Relaxed crystal structures

Sr3Co2O5Cl2 (I4/mmm), relaxed in r2SCAN:
{"group": "I4/mmm", "cell": {"a": 3.925, "c": 23.769}, "sites": [["Sr", "2a", 0, 0, 0], ["Sr", "4e", 0, 0, 0.1545], ["Co", "4e", 0, 0, 0.4243], ["O", "2b", 0, 0, 0.5], ["O", "8g", 0, 0.5, 0.0875], ["Cl", "4e", 0, 0, 0.2968]]}

K3CoO2 (P42/mnm), relaxed in r2SCAN:
{"group": "P4_2/mnm", "cell": {"a": 6.035, "c": 7.02}, "sites": [["Co", "2a", 0, 0, 0], ["K", "2b", 0, 0, 0.5], ["K", "4d", 0, 0.5, 0.25], ["O", "4f", 0.2033, 0.2033, 0]]}

K2CoSiO4 (I-4), relaxed in r2SCAN:
{"group": "I-4", "cell": {"a": 5.643, "c": 7.188}, "sites": [["Co", "2a", 0, 0, 0], ["Si", "2c", 0, 0.5, 0.25], ["K", "2b", 0, 0, 0.5], ["K", "2d", 0, 0.5, 0.75], ["O", "8g", 0.1147, 0.2863, 0.1243]]}

K4CoO2I (Immm), relaxed in r2SCAN:
{"group": "Immm", "cell": {"a": 7.296, "b": 7.88, "c": 8.811}, "sites": [["Co", "2a", 0, 0, 0], ["I", "2d", 0.5, 0, 0.5], ["K", "8k", 0.25, 0.25, 0.25], ["O", "4i", 0, 0, 0.1974]]}

CoReO4Cl (R3m), relaxed in r2SCAN:
{"group": "R3m", "cell": {"a": 5.908, "c": 13.438}, "sites": [["Co", "3a", 0, 0, 0], ["Re", "3a", 0, 0, 0.4319], ["O", "3a", 0, 0, 0.5583], ["O", "9b", 0.1739, 0.8261, 0.0533], ["Cl", "3a", 0, 0, 0.8378]]}

CoReO4Br (R3m), relaxed in r2SCAN:
{"group": "R3m", "cell": {"a": 5.955, "c": 14.07}, "sites": [["Co", "3a", 0, 0, 0], ["Re", "3a", 0, 0, 0.4239], ["O", "3a", 0, 0, 0.5444], ["O", "9b", 0.1748, 0.8252, 0.0473], ["Br", "3a", 0, 0, 0.8348]]}

CoReO4I (R3m), relaxed in r2SCAN:
{"group": "R3m", "cell": {"a": 6.015, "c": 15.596}, "sites": [["Co", "3a", 0, 0, 0], ["Re", "3a", 0, 0, 0.4115], ["O", "3a", 0, 0, 0.5199], ["O", "9b", 0.1756, 0.8244, 0.0398], ["I", "3a", 0, 0, 0.8387]]}

CoReO4Br (P63mc), relaxed in r2SCAN:
{"group": "P6_3mc", "cell": {"a": 5.971, "c": 9.612}, "sites": [["Co", "2b", "1/3", "2/3", 0], ["Re", "2a", 0, 0, 0.1299], ["O", "2a", 0, 0, 0.3063], ["O", "6c", 0.1595, 0.8405, 0.0709], ["Br", "2b", "1/3", "2/3", 0.7583]]}

CoOsO2Cl4 (C2/m), relaxed in r2SCAN:
{"group": "C2/m", "cell": {"a": 11.465, "b": 8.621, "c": 13.301, "beta": 142.54}, "sites": [["Os", "2a", 0, 0, 0], ["Os", "2c", 0, 0, 0.5], ["Co", "4i", -0.0242, 0, 0.2335], ["Cl", "4i", 0.223, 0, 0.2912], ["Cl", "4i", 0.7504, 0, -0.0445], ["Cl", "8j", -0.0181, 0.191, 0.3553], ["O", "4g", 0, 0.2004, 0], ["O", "4i", 0.247, 0, 0.6591]]}
